Relaxed point defects in Ca4Ba3ClBrH12 (P-6)

Each is one defect in a periodic cell, named by the atoms that it adds and removes. Nearby atoms may have rearranged, and its site needn't be the most stable one. Unless it was free, the lattice is the bulk crystal's, which may come from another functional.

Na in place of one Ca atom (Ba9Br3Ca11Cl3H36Na, charge +1), loosely relaxed in r2SCAN:
63
Lattice="5.0192 -8.6935 0 -5.0192 -8.6935 0 0 0 -11.6897" pbc="T T T"
Ba -2.689 -6.244 -11.679
Cl 0.043 -11.44 -11.621
H -0.795 -14.817 -11.525
H -2.438 -11.845 -9.866
H 3.862 -7.808 -9.879
Br 0.081 -5.756 -9.87
Ca -1.604 -9.583 -9.778
H 1.51 -13.416 -9.736
Ca 2.428 -11.189 -9.73
H 1.105 -9.255 -9.749
Ca -0.745 -13.411 -9.597
H 3.508 -8.437 -9.586
H -3.312 -7.881 -9.557
H -0.219 -1.847 -9.493
H -0.052 -15.053 -7.931
H 2.773 -5.305 -7.883
Cl 0.034 -11.444 -7.836
H -2.929 -9.851 -7.776
H 3.065 -9.743 -7.834
H -0.979 -8.312 -7.8
Ba 1.531 -7.772 -7.758
Ba -2.501 -6.086 -7.797
H -1.729 -3.591 -7.78
Ba 0.971 -3.418 -7.793
Ca -4.891 -8.728 -7.684
Ca -0.861 -13.849 -5.883
H 1.442 -13.421 -5.88
H -2.329 -11.913 -5.873
Ca 2.411 -11.159 -5.856
H 0.875 -9.341 -5.857
H -3.452 -7.912 -5.883
H 3.589 -7.665 -5.884
H -0.106 -1.68 -5.868
Ca -1.53 -9.682 -5.844
Br 0.011 -5.748 -5.847
Ca -0.021 -17.349 -4.037
H -0.018 -15.002 -4.01
H 2.982 -9.838 -3.97
H 2.724 -5.334 -3.987
Cl -0.043 -11.565 -3.86
H -2.991 -9.791 -3.914
H -1.006 -8.337 -3.89
Ba 1.533 -7.786 -3.922
Ba -2.523 -6.104 -3.926
H -1.744 -3.621 -3.924
Ba 0.981 -3.396 -3.913
Ca -0.86 -13.812 -2.197
H -0.216 -1.761 -2.195
H -3.475 -7.799 -2.128
H 3.498 -7.504 -2.14
Ca 2.351 -11.226 -2.017
Ca -1.545 -9.677 -1.954
H 0.903 -9.356 -1.981
H 1.405 -13.507 -1.948
Br 0.029 -5.72 -1.863
H -2.42 -12.004 -1.809
Na 4.966 -8.609 -0.736
H -3.013 -9.629 -0.077
Ba 1.625 -7.898 -0.092
H 3.207 -9.951 -0.045
H -0.945 -8.307 -0.028
H -1.899 -3.714 -0.03
Ba 0.614 -3.059 0

Na in place of one Ca atom (Ba9Br3Ca11Cl3H36Na, charge +3), loosely relaxed in r2SCAN:
63
Lattice="5.0192 -8.6935 0 -5.0192 -8.6935 0 0 0 -11.6897" pbc="T T T"
H -0.142 -15.008 -11.667
Cl 0.056 -11.581 -11.675
H -1.831 -3.275 -11.68
Ba 0.854 -3.261 -11.656
H -1.208 -8.558 -11.573
H 2.627 -5.282 -11.613
H -3.3 -9.022 -10.967
H -3.823 -9.271 -10.454
H 3.735 -8.756 -10.251
H 3.996 -8.054 -10.038
Ca -0.817 -13.643 -9.841
H -2.334 -11.799 -9.789
Br -0.067 -5.775 -9.761
H 1.501 -13.485 -9.67
H 1.178 -9.416 -9.749
Ca -1.135 -9.876 -9.587
Ca 2.444 -11.382 -9.494
H -0.246 -1.922 -9.496
H 0.04 -15.705 -8.791
H -2.938 -9.742 -7.972
Cl 0.043 -11.632 -7.76
H -0.89 -8.39 -7.825
Ba 1.619 -7.8 -7.759
Ba -2.609 -6.233 -7.751
H 2.948 -5.403 -7.82
Ba 1.08 -3.495 -7.765
H 2.957 -9.933 -7.715
H -1.734 -3.755 -7.651
Ca -0.036 -0.264 -7.578
H 1.356 -13.595 -5.855
H 0.901 -9.351 -5.872
H -3.536 -8.011 -5.907
H 3.67 -7.688 -5.922
Br -0.004 -5.806 -5.851
H -2.35 -11.889 -5.795
Ca 2.356 -11.256 -5.814
Ca -1.474 -9.701 -5.839
H -0.093 -1.781 -5.838
Ca -0.924 -13.761 -5.65
Ca 4.995 -8.728 -4.122
H 3.019 -9.9 -3.982
H -2.981 -9.758 -3.964
H -0.923 -8.365 -3.965
Cl -0.015 -11.578 -3.897
Ba 1.593 -7.782 -3.931
Ba -2.569 -6.214 -3.912
H -1.788 -3.713 -3.95
Ba 0.926 -3.383 -3.869
H -0.102 -15.125 -3.839
H 2.688 -5.28 -3.829
Ca -1.411 -9.672 -2.153
Ca 2.309 -11.314 -2.15
H 1.428 -13.503 -1.99
H 0.956 -9.356 -1.955
H 3.312 -7.508 -1.971
H -0.303 -1.71 -1.951
Ca -0.956 -13.809 -1.912
H -2.434 -11.716 -1.872
H -3.175 -7.991 -1.918
Br -0.058 -5.753 -1.891
Na -0.055 -17.095 -0.892
Ba 1.527 -7.782 -0.042
Ba -2.636 -6.066 -0.019

Na in place of one Ca atom (Ba9Br3Ca11Cl3H36Na, atomic moments summing to 0.3 μB), loosely relaxed in r2SCAN:
63
Lattice="5.0192 -8.6935 0 -5.0192 -8.6935 0 0 0 -11.6897" pbc="T T T"
H -0.128 -15.103 -11.665
H -2.944 -9.687 -11.675
Na -4.932 -8.661 -10.992
Br -0.015 -5.768 -9.853
Ca -0.876 -13.847 -9.765
H 1.535 -13.501 -9.8
H -2.389 -11.866 -9.779
Ca -1.484 -9.688 -9.76
H 1.001 -9.363 -9.777
H -0.313 -1.901 -9.677
H -3.297 -7.934 -9.608
H 3.533 -7.652 -9.608
Ca 2.31 -11.255 -9.522
H -0.015 -15.053 -7.766
Cl -0.001 -11.582 -7.844
H -3.018 -9.81 -7.763
H -0.973 -8.371 -7.816
Ba 1.561 -7.79 -7.812
Ba -2.535 -6.155 -7.814
H 2.724 -5.338 -7.825
Ba 0.964 -3.407 -7.835
H 2.995 -9.874 -7.718
H -1.751 -3.667 -7.731
Ca 4.998 -8.671 -7.546
Ca -0.865 -13.872 -5.857
H 1.448 -13.472 -5.878
H -2.347 -11.914 -5.881
Ca 2.364 -11.195 -5.86
Ca -1.549 -9.695 -5.86
H 0.864 -9.366 -5.883
H -3.44 -7.93 -5.859
H 3.56 -7.67 -5.862
Br 0.001 -5.767 -5.889
H -0.126 -1.735 -5.848
H 2.978 -9.872 -3.969
Ba 1.553 -7.792 -3.952
H -1.756 -3.67 -4.021
H -0.013 -15.058 -3.898
Cl -0.002 -11.588 -3.914
H -3.003 -9.832 -3.9
H -0.977 -8.372 -3.944
Ba -2.534 -6.156 -3.945
H 2.724 -5.341 -3.937
Ba 0.968 -3.42 -3.931
Ca 5.002 -8.691 -3.684
Ca 2.301 -11.26 -2.217
H -3.267 -7.932 -2.141
H 3.474 -7.587 -2.13
H -0.327 -1.939 -2.105
Ca -0.879 -13.877 -1.96
H -2.375 -11.878 -1.969
Ca -1.499 -9.678 -1.973
H 0.984 -9.366 -1.971
H 1.523 -13.502 -1.949
Br -0.01 -5.772 -1.913
Ba -2.612 -6.397 -0.054
H 3.162 -11.735 -0.027
Cl 0.037 -11.572 -0.013
H 3.205 -10.784 -0.015
H -0.832 -8.388 -0.022
Ba 1.801 -7.822 -0.047
H 2.695 -5.279 -0.02
Ba 0.943 -3.269 -0.044

Na in place of one Ca atom (Ba9Br3Ca11Cl3H36Na, charge +2, atomic moments summing to 0.3 μB), loosely relaxed in r2SCAN:
63
Lattice="5.0192 -8.6935 0 -5.0192 -8.6935 0 0 0 -11.6897" pbc="T T T"
Ba 0.839 -3.241 -11.656
Cl 0.053 -11.613 -11.64
H -1.253 -8.587 -11.581
H 2.624 -5.239 -11.646
H -3.294 -9.144 -10.991
H -3.848 -9.395 -10.479
H 3.518 -8.844 -10.391
H 3.525 -8.051 -10.028
Ca -0.819 -13.741 -9.844
H -2.335 -11.843 -9.775
Br -0.05 -5.767 -9.758
H 1.544 -13.461 -9.689
H 1.072 -9.386 -9.733
Ca 2.474 -11.277 -9.574
Ca -1.143 -9.904 -9.58
H -0.17 -1.941 -9.46
H 0.181 -15.654 -8.707
H -2.917 -9.776 -7.908
Cl 0.071 -11.633 -7.776
H -0.91 -8.371 -7.821
Ba 1.64 -7.784 -7.782
Ba -2.576 -6.168 -7.758
H 2.973 -5.405 -7.766
Ba 1.084 -3.493 -7.758
H 2.981 -9.901 -7.725
H -1.705 -3.701 -7.676
Ca -0.02 -0.231 -7.594
Ca -1.469 -9.688 -5.854
H 0.909 -9.36 -5.861
H -3.512 -7.972 -5.894
H 3.678 -7.718 -5.898
H 1.396 -13.537 -5.846
H -2.321 -11.885 -5.805
Ca 2.382 -11.22 -5.827
Br 0.013 -5.802 -5.847
H -0.079 -1.761 -5.834
Ca -0.893 -13.748 -5.65
Ca -5.01 -8.707 -4.064
H 3.039 -9.875 -3.957
H -2.955 -9.785 -3.971
H -0.936 -8.351 -3.961
H -0.073 -15.086 -3.862
Cl -0.004 -11.566 -3.879
Ba 1.609 -7.767 -3.925
Ba -2.552 -6.178 -3.907
H -1.766 -3.682 -3.949
Ba 0.925 -3.391 -3.875
H 2.701 -5.277 -3.845
Ca 2.357 -11.281 -2.103
Ca -1.411 -9.668 -2.148
H 1.449 -13.489 -1.979
H -3.286 -8.013 -1.981
H 3.352 -7.462 -2.007
H -0.245 -1.738 -2.024
Ca -0.952 -13.804 -1.904
H -2.421 -11.722 -1.866
H 0.956 -9.375 -1.941
Br -0.058 -5.755 -1.896
Na 4.86 -8.447 -0.796
H -0.131 -14.988 -0.008
Ba 1.555 -7.774 -0.012
Ba -2.646 -6.087 -0.004
H -1.803 -3.457 -0.011

Na in place of one Ca atom (Ba9Br3Ca11Cl3H36Na, charge -1), relaxed in r2SCAN:
63
Lattice="5.0192 -8.6935 0 -5.0192 -8.6935 0 0 0 -11.6897" pbc="T T T"
H -0.983 -8.323 -11.675
Ba 1.609 -7.811 -11.681
Ba -2.591 -6.1 -11.658
Na -0.789 -13.635 -9.71
H 1.623 -13.332 -9.732
H -2.414 -11.792 -9.734
Ca 2.505 -11.127 -9.734
Ca -1.535 -9.673 -9.736
H 0.89 -9.362 -9.731
H 3.534 -8.17 -9.734
H -3.422 -7.947 -9.73
Br 0.017 -5.777 -9.735
H -0.117 -1.822 -9.732
H -2.986 -9.796 -7.763
H -0.98 -8.328 -7.791
Ba 1.611 -7.805 -7.784
Ba -2.583 -6.1 -7.802
Ba 1.012 -3.419 -7.771
Ca -0.009 -0.025 -7.778
H -0.056 -15.147 -7.685
Cl -0.009 -11.503 -7.674
H 3.03 -9.902 -7.721
H -1.695 -3.645 -7.732
H 2.649 -5.377 -7.581
Ca -0.861 -13.859 -5.846
H 1.47 -13.477 -5.831
H -2.374 -11.892 -5.794
Ca 2.372 -11.206 -5.832
Ca -1.51 -9.697 -5.84
H 0.911 -9.319 -5.824
H -3.43 -7.931 -5.815
H 3.568 -7.759 -5.793
Br -0.036 -5.799 -5.833
H -0.107 -1.733 -5.826
H -0.056 -15.067 -3.888
Cl 0.026 -11.563 -3.895
H 3.023 -9.89 -3.89
H -2.99 -9.812 -3.888
Ca 5.01 -8.693 -3.89
H -0.982 -8.36 -3.886
Ba 1.58 -7.806 -3.888
Ba -2.568 -6.142 -3.889
H 2.715 -5.34 -3.888
H -1.742 -3.66 -3.887
Ba 0.946 -3.404 -3.884
H -2.373 -11.89 -1.984
H 0.909 -9.314 -1.956
H -3.43 -7.931 -1.962
H 3.569 -7.763 -1.983
H -0.111 -1.732 -1.952
Ca -0.862 -13.858 -1.927
H 1.47 -13.476 -1.948
Ca 2.37 -11.2 -1.946
Ca -1.514 -9.698 -1.933
Br -0.041 -5.801 -1.938
H 2.64 -5.378 -0.205
H -0.06 -15.146 -0.089
Cl -0.001 -11.498 -0.101
H 3.032 -9.903 -0.056
H -2.989 -9.793 -0.016
H -1.695 -3.644 -0.045
Ba 1.019 -3.415 -0.009
Ca -0.01 -0.024 -0.007
